Relaxed point defects in BiNbK2O6 (Pmc21)

Each is one defect in a periodic cell, named by the atoms that it adds and removes. Nearby atoms may have rearranged, and its site needn't be the most stable one. Unless it was free, the lattice is the bulk crystal's, which may come from another functional.

One Nb vacancy (Bi8K16Nb7O48, charge -3, atomic moments summing to 1.6 μB), loosely relaxed in r2SCAN:
79
Lattice="0 11.5655 0 -8.1726 5.7828 -5.8056 -8.1726 5.7828 5.8056" pbc="T T T"
Bi -8.176 7.227 -5.794
O -8.115 11.258 -4.681
O -8.149 17.039 -4.625
O -8.142 8.416 -4.052
O -8.252 14.128 -4.051
K -5.938 7.201 -3.033
O -10.268 10.087 -2.996
O -10.264 15.989 -2.953
Bi -8.175 10.128 -2.904
K -6.056 13 -2.899
O -6.08 15.792 -2.883
Bi -8.172 15.894 -2.904
K -10.307 18.808 -2.871
Nb -12.259 10.106 -2.798
O -6.079 10.177 -2.838
Nb -12.258 15.937 -2.781
K -10.413 13.04 -2.721
O -8.112 6.103 -1.772
O -8.202 11.826 -1.744
O -12.261 11.45 -1.597
O -12.26 14.591 -1.595
O -4.087 14.321 -1.455
O -12.257 17.387 -1.463
O -12.258 20.217 -1.487
O -4.084 5.715 -1.437
O -4.087 8.708 -1.434
O -4.087 11.678 -1.443
O -8.186 14.759 -1.181
O -8.237 8.986 -1.135
K -6.028 4.346 -0.004
K -2.143 4.343 -0.007
Bi -8.165 7.227 -0.009
O -6.06 7.227 -0.049
O -2.109 7.231 -0.048
K -6.032 10.108 0.023
K -2.139 10.105 0.023
K -14.117 10.25 -0.002
K -10.401 10.258 -0.004
O -14.335 13.01 0.02
O -10.181 13.014 0.014
Bi -8.177 13.009 0.009
O -6.117 13.005 0.015
O -2.06 13.011 0.019
K -14.117 15.771 0.027
K -10.396 15.761 0.027
O -14.233 18.789 -0.02
O -10.281 18.795 -0.019
Nb -4.084 7.233 0.128
Nb -4.089 13.006 0.1
Nb -12.257 18.786 0.098
O -8.236 17.046 1.129
O -8.199 11.257 1.188
O -4.082 5.805 1.403
O -4.085 8.662 1.406
O -4.083 11.579 1.373
O -4.087 14.454 1.357
O -12.257 20.193 1.431
O -12.256 17.387 1.451
O -12.26 11.418 1.567
O -12.259 14.593 1.567
O -8.089 8.341 1.759
O -8.198 14.204 1.753
O -6.074 4.306 2.802
O -6.076 10.211 2.847
K -10.404 12.981 2.764
O -10.262 10.003 2.929
Bi -8.17 10.11 2.901
Nb -12.258 10.194 2.88
K -6.039 13.026 2.935
Nb -12.258 15.805 2.9
Bi -8.168 15.91 2.902
K -10.286 18.779 2.91
O -10.263 15.957 2.975
K -5.928 7.259 3.082
O -8.232 11.881 4.036
O -8.132 6.042 4.07
O -8.144 8.97 4.626
O -8.098 14.767 4.67
Bi -8.176 13.009 5.795

One Bi vacancy (Bi7K16Nb8O48, charge -3, atomic moments summing to 1.6 μB), loosely relaxed in r2SCAN:
79
Lattice="0 11.5655 0 -8.1726 5.7828 -5.8056 -8.1726 5.7828 5.8056" pbc="T T T"
O -8.172 11.334 -4.62
O -8.167 17.239 -4.432
O -8.163 8.581 -4.237
O -8.171 14.208 -4.125
K -10.217 7.23 -3.021
K -6.123 7.23 -3.023
O -6.049 4.316 -2.934
O -10.294 10.135 -2.926
Bi -8.17 10.111 -2.9
O -6.046 10.14 -2.932
K -10.314 13.017 -2.871
K -6.026 13.018 -2.871
O -10.29 15.881 -2.929
Bi -8.17 15.91 -2.897
Nb -4.082 4.362 -2.769
Nb -12.256 10.095 -2.772
Nb -4.084 10.094 -2.773
Nb -12.257 15.928 -2.769
O -8.172 11.814 -1.759
O -8.17 6.068 -1.7
O -4.113 2.911 -1.494
O -4.08 5.766 -1.479
O -12.265 8.685 -1.489
O -4.078 8.684 -1.491
O -12.228 11.539 -1.484
O -4.113 11.538 -1.485
O -12.228 14.475 -1.496
O -12.259 17.332 -1.48
O -8.167 8.948 -1.171
O -8.167 14.761 -1.197
O -6.044 7.227 -0.06
O -10.295 18.796 -0.06
K -2.028 4.18 0.028
K -6.016 4.333 0.03
Bi -8.17 7.231 -0.013
O -2.105 7.23 -0.042
K -10.324 10.114 0.033
K -6.015 10.116 0.033
K -14.308 10.268 0.029
K -2.029 10.268 0.031
O -14.098 13.01 -0.024
O -10.194 13.012 -0.03
Bi -8.17 13.006 -0.01
O -6.145 13.009 -0.033
O -2.24 13.01 -0.026
K -14.313 15.747 0.027
K -10.323 15.898 0.028
O -14.235 18.793 -0.044
Nb -12.31 13.008 0.119
Nb -4.029 13.009 0.12
Nb -4.085 7.228 0.153
Nb -12.254 18.793 0.153
O -8.171 11.264 1.184
O -8.172 17.091 1.16
O -4.078 5.809 1.42
O -4.079 8.658 1.407
O -12.225 11.565 1.442
O -4.112 11.566 1.443
O -12.226 14.469 1.432
O -4.113 14.468 1.432
O -12.259 17.374 1.419
O -12.26 20.222 1.409
O -8.17 8.373 1.684
O -8.169 14.199 1.736
O -6.048 4.342 2.847
O -10.295 10.12 2.85
O -6.045 10.122 2.848
Bi -8.171 10.104 2.884
K -10.315 13.013 2.927
K -6.025 13.014 2.926
O -10.291 15.904 2.85
Bi -8.17 15.91 2.874
K -10.216 7.232 3.095
K -6.125 7.232 3.096
O -8.169 11.818 4.094
O -8.175 5.845 4.251
O -8.172 8.808 4.431
O -8.168 14.698 4.598
Bi -8.17 13.009 5.792

One Bi vacancy (Bi7K16Nb8O48, charge -1), loosely relaxed in r2SCAN:
79
Lattice="0 11.5655 0 -8.1726 5.7828 -5.8056 -8.1726 5.7828 5.8056" pbc="T T T"
O -8.168 11.37 -4.597
O -8.168 17.253 -4.414
O -8.168 8.632 -4.26
O -8.173 14.197 -4.113
K -10.172 7.232 -3.021
K -6.166 7.233 -3.019
O -6.04 4.306 -2.943
O -10.299 10.149 -2.93
Bi -8.171 10.114 -2.899
O -6.04 10.149 -2.934
K -10.306 13.013 -2.888
K -6.034 13.015 -2.889
O -10.298 15.873 -2.936
Bi -8.17 15.908 -2.91
Nb -4.08 4.362 -2.765
Nb -12.259 10.097 -2.765
Nb -4.081 10.097 -2.766
Nb -12.259 15.927 -2.765
O -8.169 6.043 -1.684
O -8.17 11.814 -1.746
O -4.099 2.906 -1.481
O -4.083 5.763 -1.485
O -12.259 8.691 -1.492
O -4.08 8.691 -1.492
O -12.24 11.549 -1.475
O -4.103 11.55 -1.476
O -12.241 14.47 -1.481
O -12.258 17.329 -1.486
O -8.167 8.951 -1.174
O -8.167 14.75 -1.202
O -6.041 7.229 -0.061
O -10.298 18.794 -0.059
K -1.995 4.197 0.032
K -6.029 4.351 0.028
Bi -8.17 7.229 -0.014
O -2.11 7.224 -0.04
K -10.31 10.096 0.034
K -6.028 10.099 0.034
K -14.344 10.248 0.021
K -1.995 10.248 0.022
O -14.121 13.008 -0.027
O -10.221 13.01 -0.034
Bi -8.17 13.011 -0.01
O -6.117 13.01 -0.034
O -2.219 13.007 -0.035
K -14.348 15.764 0.031
K -10.309 15.915 0.026
O -14.229 18.795 -0.04
Nb -12.298 13.01 0.117
Nb -4.042 13.009 0.119
Nb -4.09 7.226 0.162
Nb -12.25 18.791 0.16
O -8.169 11.283 1.184
O -8.17 17.089 1.163
O -4.083 5.802 1.425
O -4.083 8.658 1.418
O -12.24 11.569 1.434
O -4.097 11.569 1.436
O -12.239 14.457 1.43
O -4.098 14.456 1.429
O -12.257 17.367 1.423
O -12.255 20.222 1.418
O -8.172 8.396 1.669
O -8.172 14.202 1.728
O -6.041 4.326 2.84
O -10.298 10.135 2.844
O -6.041 10.133 2.842
O -10.298 15.895 2.842
Bi -8.17 10.112 2.884
K -6.035 13.02 2.948
Bi -8.17 15.914 2.879
K -10.305 13.018 2.951
K -10.168 7.231 3.087
K -6.174 7.232 3.089
O -8.167 11.814 4.094
O -8.172 5.8 4.272
O -8.172 8.795 4.404
O -8.172 14.655 4.576
Bi -8.17 13.008 5.795

One Bi vacancy (Bi7K16Nb8O48, charge -2, atomic moments summing to 2.4 μB), loosely relaxed in r2SCAN:
79
Lattice="0 11.5655 0 -8.1726 5.7828 -5.8056 -8.1726 5.7828 5.8056" pbc="T T T"
O -8.176 11.253 -4.688
O -8.151 17.234 -4.437
O -8.174 8.594 -4.33
O -8.172 14.114 -4.065
O -6.06 4.335 -2.968
K -10.212 7.245 -2.984
K -6.128 7.246 -2.986
O -6.062 10.123 -2.955
O -10.278 15.908 -2.967
O -10.278 10.119 -2.944
Bi -8.17 10.158 -2.907
K -10.327 13.011 -2.861
K -6.013 13.012 -2.863
Bi -8.171 15.879 -2.909
Nb -4.072 4.378 -2.783
Nb -12.251 10.099 -2.775
Nb -4.089 10.098 -2.774
Nb -12.265 15.939 -2.779
O -8.167 6.036 -1.684
O -8.17 11.829 -1.748
O -4.09 5.767 -1.482
O -12.257 8.684 -1.493
O -4.09 8.683 -1.492
O -12.212 11.539 -1.483
O -4.127 11.539 -1.485
O -12.215 14.475 -1.492
O -4.125 14.476 -1.492
O -12.252 17.332 -1.482
O -8.163 8.889 -1.268
O -8.168 14.748 -1.197
O -10.295 18.792 -0.055
K -2.063 4.212 -0.009
K -6.029 4.336 0.039
Bi -8.171 7.219 -0.01
O -6.044 7.223 -0.049
O -2.104 7.232 -0.04
K -10.298 10.104 0.027
K -6.041 10.107 0.028
K -14.262 10.225 0.034
K -2.071 10.224 0.037
O -14.108 12.988 -0.016
O -10.198 13.003 -0.012
Bi -8.171 12.992 0.004
O -6.141 13 -0.016
O -2.232 12.992 -0.018
K -14.285 15.772 -0.006
K -10.311 15.897 0.037
O -14.234 18.793 -0.037
Nb -12.312 13.017 0.112
Nb -4.029 13.018 0.115
Nb -4.087 7.229 0.156
Nb -12.251 18.792 0.156
O -8.17 11.256 1.211
O -8.175 17.103 1.219
O -4.081 5.807 1.423
O -4.079 8.663 1.411
O -12.23 11.562 1.446
O -4.108 11.567 1.445
O -12.221 14.467 1.434
O -4.12 14.469 1.433
O -12.253 17.371 1.423
O -12.26 20.226 1.411
O -8.172 8.4 1.655
O -8.167 14.184 1.742
O -10.309 10.13 2.85
O -6.029 10.129 2.848
O -6.056 4.362 2.884
Bi -8.169 10.114 2.922
K -10.323 13.02 2.925
K -6.015 13.02 2.923
O -10.284 15.917 2.888
Bi -8.17 15.877 2.883
K -10.21 7.243 3.074
K -6.132 7.244 3.078
O -8.168 11.907 4.049
O -8.178 5.883 4.293
O -8.175 8.807 4.419
O -8.165 14.78 4.662
Bi -8.171 13.011 5.793

One Bi vacancy (Bi7K16Nb8O48, charge -4, atomic moments summing to 0.8 μB), loosely relaxed in r2SCAN:
79
Lattice="0 11.5655 0 -8.1726 5.7828 -5.8056 -8.1726 5.7828 5.8056" pbc="T T T"
O -8.172 11.342 -4.643
O -8.17 17.238 -4.426
O -8.17 8.605 -4.238
O -8.17 14.164 -4.094
K -10.179 7.225 -3.053
K -6.16 7.226 -3.053
O -6.043 4.303 -2.932
Bi -8.17 10.11 -2.915
O -10.299 10.154 -2.921
O -6.04 10.155 -2.928
K -10.318 13.012 -2.868
K -6.023 13.013 -2.869
O -10.296 15.864 -2.926
Bi -8.171 15.907 -2.92
Nb -4.082 4.362 -2.767
Nb -12.256 10.097 -2.767
Nb -4.083 10.096 -2.768
Nb -12.257 15.928 -2.767
O -8.171 11.814 -1.761
O -8.17 6.061 -1.698
O -4.109 2.912 -1.493
O -4.083 5.765 -1.477
O -12.261 8.684 -1.487
O -4.082 8.683 -1.488
O -12.233 11.539 -1.482
O -4.109 11.538 -1.483
O -12.234 14.476 -1.493
O -12.256 17.33 -1.478
O -8.166 8.962 -1.16
O -8.166 14.76 -1.205
O -6.042 7.228 -0.066
O -10.296 18.797 -0.064
K -2.005 4.151 0.038
K -6.021 4.333 0.03
Bi -8.17 7.229 -0.015
O -2.113 7.228 -0.045
K -10.32 10.115 0.035
K -6.019 10.116 0.036
K -14.333 10.294 0.018
K -2.005 10.292 0.017
O -14.102 13.009 -0.024
O -10.208 13.012 -0.033
Bi -8.17 13.008 -0.011
O -6.13 13.009 -0.034
O -2.238 13.009 -0.029
K -14.337 15.717 0.04
K -10.318 15.896 0.028
O -14.225 18.789 -0.046
Nb -12.324 13.01 0.126
Nb -4.014 13.009 0.126
Nb -4.085 7.228 0.155
Nb -12.254 18.793 0.155
O -8.171 17.078 1.148
O -8.17 11.268 1.186
O -4.083 5.81 1.421
O -4.083 8.657 1.41
O -12.228 11.566 1.444
O -4.109 11.566 1.446
O -12.229 14.466 1.434
O -4.11 14.465 1.434
O -12.254 17.375 1.42
O -12.258 20.222 1.411
O -8.17 8.377 1.681
O -8.17 14.205 1.737
O -6.042 4.327 2.836
O -10.298 10.13 2.839
O -6.041 10.134 2.838
O -10.297 15.893 2.84
Bi -8.171 10.11 2.899
K -10.32 13.02 2.927
K -6.021 13.021 2.926
Bi -8.17 15.917 2.894
K -10.175 7.239 3.128
K -6.166 7.239 3.129
O -8.17 11.856 4.059
O -8.171 5.825 4.251
O -8.169 8.812 4.42
O -8.166 14.682 4.618
Bi -8.17 13.006 5.789

One interstitial K atom (Bi8K17Nb8O48, charge +1), loosely relaxed in r2SCAN:
81
Lattice="0 11.5655 0 -8.1726 5.7828 -5.8056 -8.1726 5.7828 5.8056" pbc="T T T"
O -8.196 11.262 -4.695
O -8.273 17.016 -4.692
O -7.962 8.379 -4.094
O -8.305 14.12 -4.103
K -6.172 6.339 -3.771
O -10.276 10.037 -3.017
O -6.069 15.611 -3.028
Bi -8.195 10.155 -2.941
O -6.047 10.323 -2.905
K -10.346 12.993 -2.871
K -6.052 12.989 -2.888
Bi -8.205 15.822 -2.91
O -10.285 15.928 -2.873
K -10.238 18.773 -2.892
Nb -4.063 4.28 -2.777
Nb -12.249 10.083 -2.786
Nb -4.029 10.197 -2.773
Nb -12.266 15.901 -2.762
K -6.136 8.044 -2.054
O -7.969 6.031 -1.75
O -8.258 11.849 -1.748
O -4.253 5.798 -1.606
O -12.198 11.522 -1.555
O -4.058 2.913 -1.477
O -4.006 11.6 -1.501
O -12.251 14.463 -1.501
O -12.297 17.313 -1.494
O -12.244 20.222 -1.504
O -3.983 8.805 -1.436
O -8.254 8.972 -1.15
O -8.175 14.731 -1.149
O -14.228 12.928 -0.268
O -2.121 7.135 -0.116
O -6.045 12.965 -0.073
O -10.288 18.701 -0.1
K -14.19 21.58 -0.088
O -2.1 1.502 0.005
K -6.028 4.335 0.005
K -2.159 4.321 0.004
Bi -8.209 7.19 0.034
K -10.315 10.09 0.015
K -2.147 10.095 0.032
Bi -8.158 12.997 -0.009
O -10.265 13.07 -0.041
K -14.208 15.861 0.045
K -10.337 15.876 0.018
O -14.238 18.805 -0.02
K -6.001 10.178 0.096
Nb -12.203 13.006 0.069
Nb -4.076 13.004 0.148
Nb -12.264 18.774 0.115
O -6.071 7.25 0.218
Nb -4.051 7.21 0.176
O -8.189 11.267 1.14
O -8.184 17.012 1.137
O -12.163 11.493 1.266
O -4.049 5.762 1.387
O -4.01 8.632 1.428
O -4.069 11.575 1.415
O -12.37 14.342 1.429
O -4.114 14.434 1.401
O -12.244 17.339 1.392
O -12.201 20.179 1.398
O -8.278 8.381 1.741
O -8.142 14.126 1.741
O -6.058 10.073 2.821
O -10.274 15.876 2.772
O -6.056 4.334 2.876
K -6.046 7.206 2.906
Bi -8.174 10.117 2.882
O -10.289 10.154 2.915
K -10.352 13.005 2.912
K -6.006 13.002 2.923
Bi -8.166 15.87 2.874
K -10.338 18.803 2.922
O -8.27 6.034 4.019
O -8.132 11.849 4.02
O -8.189 8.974 4.62
O -8.206 14.722 4.616
Bi -8.189 7.222 5.728
Bi -8.18 12.985 5.765

One interstitial Nb atom (Bi8K16Nb9O48, charge +5), loosely relaxed in r2SCAN:
81
Lattice="0 11.5655 0 -8.1726 5.7828 -5.8056 -8.1726 5.7828 5.8056" pbc="T T T"
O -8.362 11.331 -4.59
O -7.979 5.669 -4.438
O -7.663 8.436 -4.128
O -8.157 14.15 -4.107
O -6.043 10.204 -3.261
K -10.192 12.955 -2.964
O -10.302 15.817 -3.035
Nb -12.242 9.941 -2.859
O -10.247 9.943 -2.891
Bi -8.173 10.136 -2.884
K -6.078 13.018 -2.87
O -6.054 15.75 -2.869
Bi -8.219 15.806 -2.9
Nb -12.267 15.946 -2.829
K -10.221 18.73 -2.85
Nb -4.083 4.22 -2.651
K -6.331 6.585 -2.264
O -4.483 8.556 -2.267
O -8.137 11.781 -1.671
O -12.173 14.313 -1.655
O -3.99 14.373 -1.455
O -12.237 17.255 -1.49
O -8.494 17.334 -1.471
O -12.269 20.189 -1.482
O -4.114 5.649 -1.385
O -12.208 11.436 -1.387
O -4.043 11.512 -1.367
O -7.92 8.744 -1.337
O -8.202 14.621 -1.172
Nb -12.075 12.944 -0.317
K -14.419 16.189 -0.284
O -2.159 7.284 -0.151
O -14.222 13.336 -0.088
K -10.248 15.945 -0.05
K -2.149 4.318 0.036
Bi -0.036 7.226 -0.025
O -10.306 7.323 -0.007
K -6 10.024 -0.003
K -10.189 10.06 -0.013
Bi -8.1 12.98 0.041
O -5.987 13.011 -0.018
O -14.222 18.79 0.017
O -6.071 7.09 0.137
Bi -8.219 7.201 0.075
K -2.064 10.097 0.07
K -14.202 10.17 0.087
O -10.25 12.947 0.085
O -2.083 13.002 0.144
K -6.113 15.809 0.107
Nb -12.273 18.925 0.131
Nb -4.081 7.093 0.238
Nb -4.072 12.956 0.178
O -12.385 14.958 0.918
O -8.08 11.234 1.127
O -4.087 8.656 1.276
O -8.252 17.063 1.275
O -12.269 8.778 1.382
O -3.979 5.773 1.548
O -4.091 11.557 1.457
O -4.084 14.443 1.455
O -12.169 17.518 1.544
O -12.657 12.354 1.556
O -8.179 8.414 1.732
Nb -13.727 14.097 1.792
O -8.122 14.125 1.781
O -10.344 10.209 2.76
O -5.99 4.347 2.891
K -6.077 7.222 2.899
O -6.056 10.049 2.878
Bi -8.205 10.125 2.884
K -10.359 12.99 2.911
Bi -8.108 15.853 2.929
K -10.204 7.295 2.965
K -6.034 12.964 2.959
O -10.254 15.803 2.965
Nb -12.079 16.198 2.951
O -8.126 5.999 4.109
O -8.154 11.832 4.063
O -8.362 8.912 4.593
O -8.091 14.772 4.692
Bi -8.186 7.197 5.772

One interstitial Bi atom (Bi9K16Nb8O48, charge +5), loosely relaxed in r2SCAN:
81
Lattice="0 11.5655 0 -8.1726 5.7828 -5.8056 -8.1726 5.7828 5.8056" pbc="T T T"
Bi -8.171 13.002 -5.769
O -8.335 11.341 -4.552
O -8.135 17.084 -4.618
O -8.258 8.455 -4.131
O -8.354 14.208 -4.107
Nb -4.18 4.13 -2.898
K -6.369 7.228 -2.902
O -10.354 10.053 -2.86
Bi -8.247 10.116 -2.892
O -6.097 10.232 -2.91
Nb -4.182 10.323 -2.909
K -10.331 13.006 -2.893
K -6.164 13.01 -2.899
O -6.096 15.787 -2.903
Bi -8.245 15.901 -2.909
O -10.352 15.96 -2.924
K -10.311 18.788 -2.9
O -8.248 5.996 -1.67
O -8.341 11.807 -1.695
O -4.019 2.893 -1.465
O -4.258 5.87 -1.543
O -4.248 8.582 -1.542
O -4.009 11.53 -1.461
O -12.349 20.226 -1.461
O -12.181 11.566 -1.402
O -12.191 14.442 -1.43
O -12.347 17.341 -1.442
O -8.313 14.676 -1.251
O -8.124 8.932 -1.183
O -2.145 7.2 -0.505
Nb -12.351 13.011 -0.198
O -6.034 12.969 -0.176
K -6.118 4.391 -0.051
K -2.087 10.061 -0.051
O -14.272 13.012 -0.111
Nb -12.288 18.791 -0.073
O -10.354 18.836 -0.069
Bi -0.073 1.429 0.001
K -2.168 4.347 -0.009
Bi -8.248 7.238 0.003
K -14.199 10.141 0.024
K -6.028 10.097 -0.013
Bi -8.169 13.014 -0.036
K -10.338 15.884 0.012
O -6.101 7.217 0.122
K -10.257 10.171 0.06
Nb -4.114 13.005 0.079
O -2.181 12.971 0.071
K -14.287 15.847 0.055
Nb -4.184 7.221 0.206
O -14.209 18.831 0.193
O -10.313 13.04 0.493
O -8.358 17.161 1.228
O -7.912 11.376 1.269
O -4.012 5.793 1.437
O -4.005 8.663 1.414
O -7.685 14.481 1.431
O -4.17 14.463 1.449
O -12.179 8.706 1.467
O -4.168 11.57 1.469
O -12.187 17.337 1.468
O -12.406 11.664 1.552
O -12.422 14.356 1.553
O -8.344 8.438 1.706
Nb -4.115 4.25 2.908
O -6.035 4.525 2.935
K -6.158 7.227 2.911
O -6.034 9.933 2.874
Bi -8.17 10.08 2.923
Nb -4.114 10.198 2.907
O -10.317 10.614 2.94
Bi -11.528 13.01 2.92
K -8.893 13.008 2.904
K -5.965 13.006 2.9
O -10.318 15.397 2.883
Bi -8.169 15.939 2.888
K -10.324 18.788 2.901
O -8.349 6.013 4.105
O -7.683 11.539 4.378
O -7.91 14.642 4.542
O -8.344 8.859 4.587

One interstitial Bi atom (Bi9K16Nb8O48, charge +3), loosely relaxed in r2SCAN:
81
Lattice="0 11.5655 0 -8.1726 5.7828 -5.8056 -8.1726 5.7828 5.8056" pbc="T T T"
Bi -8.19 13 -5.753
O -8.322 11.324 -4.557
O -8.166 17.075 -4.631
O -8.261 8.433 -4.111
O -8.342 14.205 -4.096
Nb -4.167 4.178 -2.875
K -6.324 7.235 -2.912
Nb -12.29 10.052 -2.852
O -10.348 10.062 -2.868
Bi -8.235 10.114 -2.892
O -6.103 10.219 -2.922
Nb -4.165 10.262 -2.878
K -10.342 13.007 -2.886
K -6.14 13.011 -2.895
O -6.104 15.797 -2.929
Bi -8.235 15.905 -2.915
Nb -12.29 15.955 -2.852
O -10.35 15.958 -2.917
K -10.328 18.788 -2.887
O -8.229 6.021 -1.696
O -8.313 11.818 -1.721
O -4.059 2.89 -1.475
O -4.274 5.82 -1.519
O -4.26 8.633 -1.519
O -4.045 11.537 -1.472
O -12.341 20.238 -1.461
O -12.216 11.572 -1.422
O -12.232 14.442 -1.447
O -12.344 17.333 -1.443
O -8.288 14.698 -1.25
O -8.146 8.948 -1.173
O -2.139 7.198 -0.356
O -6.047 12.968 -0.167
O -14.277 13.01 -0.099
Nb -12.334 13.008 -0.129
Bi -8.179 13.017 -0.058
O -10.349 18.824 -0.076
Bi -0.062 1.43 0.003
K -2.184 4.343 -0.004
K -6.097 4.388 -0.042
Bi -8.229 7.242 -0.004
K -14.214 10.136 0.027
K -6.029 10.099 -0.003
K -2.115 10.064 -0.043
O -2.179 12.976 0.047
K -10.346 15.874 0.02
Nb -12.286 18.786 0.013
O -6.102 7.228 0.104
K -10.28 10.168 0.063
Nb -4.118 13.003 0.1
K -14.28 15.849 0.061
Nb -4.162 7.222 0.185
O -14.225 18.829 0.17
O -10.301 13.04 0.3
O -7.966 11.35 1.24
O -8.337 17.153 1.2
O -4.043 5.797 1.44
O -4.028 8.658 1.422
O -7.695 14.495 1.414
O -4.163 14.458 1.446
O -12.207 8.683 1.461
O -12.412 11.616 1.49
O -4.16 11.572 1.463
O -12.42 14.402 1.492
O -12.222 17.351 1.458
O -8.33 8.409 1.714
O -6.046 4.511 2.924
K -6.127 7.229 2.91
O -6.048 9.948 2.863
Bi -8.182 10.059 2.92
O -10.307 10.446 2.937
Bi -11.438 13.003 2.919
K -8.798 13.007 2.894
K -5.94 13.011 2.926
O -10.302 15.581 2.879
Bi -8.179 15.961 2.885
K -10.336 18.786 2.921
O -8.309 6.041 4.094
O -7.697 11.524 4.388
O -8.323 8.87 4.607
O -7.948 14.658 4.553

One interstitial Bi atom (Bi9K16Nb8O48, charge +4, atomic moments summing to 0.9 μB), loosely relaxed in r2SCAN:
81
Lattice="0 11.5655 0 -8.1726 5.7828 -5.8056 -8.1726 5.7828 5.8056" pbc="T T T"
Bi -8.182 13.002 -5.761
O -8.135 17.092 -4.609
O -8.329 11.338 -4.549
O -8.246 8.456 -4.131
O -8.34 14.215 -4.106
Nb -4.161 4.14 -2.894
K -6.373 7.229 -2.903
O -10.351 10.049 -2.865
Bi -8.237 10.118 -2.89
O -6.091 10.236 -2.909
Nb -4.162 10.31 -2.902
K -10.323 13.007 -2.898
K -6.159 13.01 -2.898
O -6.09 15.786 -2.904
Bi -8.236 15.9 -2.91
O -10.35 15.965 -2.923
K -10.307 18.79 -2.899
O -8.238 5.998 -1.671
O -8.333 11.804 -1.697
O -4.032 2.885 -1.465
O -4.272 5.848 -1.516
O -4.263 8.604 -1.516
O -4.02 11.539 -1.46
O -12.347 20.23 -1.459
O -12.194 11.567 -1.414
O -12.205 14.441 -1.44
O -12.343 17.338 -1.441
O -8.309 14.681 -1.252
O -8.126 8.928 -1.189
O -2.137 7.204 -0.406
Nb -12.332 13.011 -0.185
O -6.039 12.975 -0.174
O -14.264 13.013 -0.115
Nb -12.288 18.791 -0.066
O -10.352 18.83 -0.071
Bi -0.062 1.43 0.002
K -2.169 4.349 -0.012
K -6.112 4.385 -0.047
Bi -8.236 7.24 0.003
K -14.211 10.139 0.023
K -6.034 10.098 -0.013
K -2.089 10.064 -0.05
Bi -8.18 13.016 -0.04
K -10.339 15.88 0.015
O -6.092 7.218 0.123
K -10.261 10.169 0.058
Nb -4.114 13.006 0.074
O -2.178 12.974 0.074
K -14.287 15.85 0.052
Nb -4.163 7.221 0.2
O -14.213 18.821 0.187
O -10.307 13.034 0.396
O -8.351 17.165 1.228
O -7.921 11.375 1.266
O -4.025 5.792 1.446
O -4.017 8.665 1.425
O -7.697 14.478 1.433
O -4.168 14.46 1.449
O -12.193 8.692 1.468
O -12.428 11.631 1.525
O -4.168 11.571 1.467
O -12.439 14.389 1.524
O -12.201 17.346 1.469
O -8.332 8.437 1.697
Nb -4.116 4.258 2.909
O -6.038 4.52 2.927
K -6.155 7.227 2.908
O -6.039 9.938 2.88
Bi -8.18 10.074 2.921
Nb -4.116 10.189 2.907
O -10.309 10.521 2.934
Bi -11.536 13.01 2.912
K -8.893 13.009 2.902
K -5.971 13.007 2.905
O -10.308 15.494 2.885
Bi -8.179 15.943 2.89
K -10.313 18.789 2.906
O -8.335 6.011 4.117
O -7.7 11.54 4.376
O -7.914 14.639 4.541
O -8.344 8.852 4.582

O in place of one K atom (Bi8K15Nb8O49, charge +1), loosely relaxed in r2SCAN:
80
Lattice="0 11.5655 0 -8.1726 5.7828 -5.8056 -8.1726 5.7828 5.8056" pbc="T T T"
O -8.138 11.281 -4.661
O -8.254 17.098 -4.618
O -8.224 14.184 -4.104
O -8.222 8.348 -4.044
O -6.037 4.341 -2.966
O -10.293 10.129 -2.965
Bi -8.155 10.112 -2.958
K -6.064 7.255 -2.857
O -6.052 10.099 -2.867
K -10.298 12.977 -2.892
K -6.092 12.996 -2.867
Bi -8.179 15.898 -2.914
K -10.296 18.8 -2.864
Nb -4.076 4.338 -2.825
O -10.328 15.887 -2.816
Nb -12.254 10.124 -2.736
Nb -4.105 10.118 -2.744
O -8.129 6.017 -1.703
O -8.188 11.788 -1.716
O -4.115 5.767 -1.462
O -4.071 8.685 -1.464
O -4.079 11.538 -1.457
O -12.258 11.578 -1.492
O -4.129 14.456 -1.474
O -12.25 20.229 -1.5
O -12.46 14.735 -1.312
O -12.436 17.053 -1.305
O -8.223 8.919 -1.224
O -8.106 14.696 -1.208
O -13.04 15.897 -0.626
K -6.119 10.135 -0.068
K -2.086 10.118 -0.066
O -10.326 13.073 -0.116
O -2.113 13.055 -0.062
O -10.329 18.727 -0.098
K -6.08 4.342 0.04
K -2.086 4.324 0.028
Nb -4.08 7.101 0.022
Bi -8.192 7.235 -0.007
O -2.113 7.197 -0.039
O -6.051 7.283 0.002
K -14.248 10.123 0.019
K -10.296 10.102 -0.001
O -14.214 12.88 0.034
O -6.049 12.949 0.007
Bi -16.316 13.04 -0.001
Bi -8.191 12.996 -0.01
Nb -4.081 13.141 0.023
K -10.291 15.885 0.037
Bi -16.314 18.761 -0.016
O -14.213 18.906 -0.001
Nb -12.28 12.997 0.223
Nb -12.283 18.802 0.225
O -8.281 11.305 1.191
O -8.173 17.109 1.192
O -4.097 5.809 1.403
O -4.023 8.646 1.444
O -4.094 14.446 1.391
O -12.209 8.694 1.464
O -12.19 11.545 1.473
O -4.006 11.604 1.455
O -12.243 14.374 1.485
O -12.259 17.433 1.498
O -8.253 8.421 1.716
O -8.164 14.204 1.689
Nb -4.092 10.122 2.605
O -6.041 10.139 2.658
O -6.055 4.342 2.871
K -6.062 7.245 2.936
Bi -8.141 10.125 2.927
K -10.274 13.037 2.939
K -6.028 13.036 2.928
O -10.287 15.901 2.868
Bi -8.173 15.904 2.897
K -10.288 18.766 2.948
O -10.291 10.097 2.989
O -8.16 11.882 4.019
O -8.174 6.041 4.101
O -8.032 8.974 4.648
O -8.172 14.701 4.604
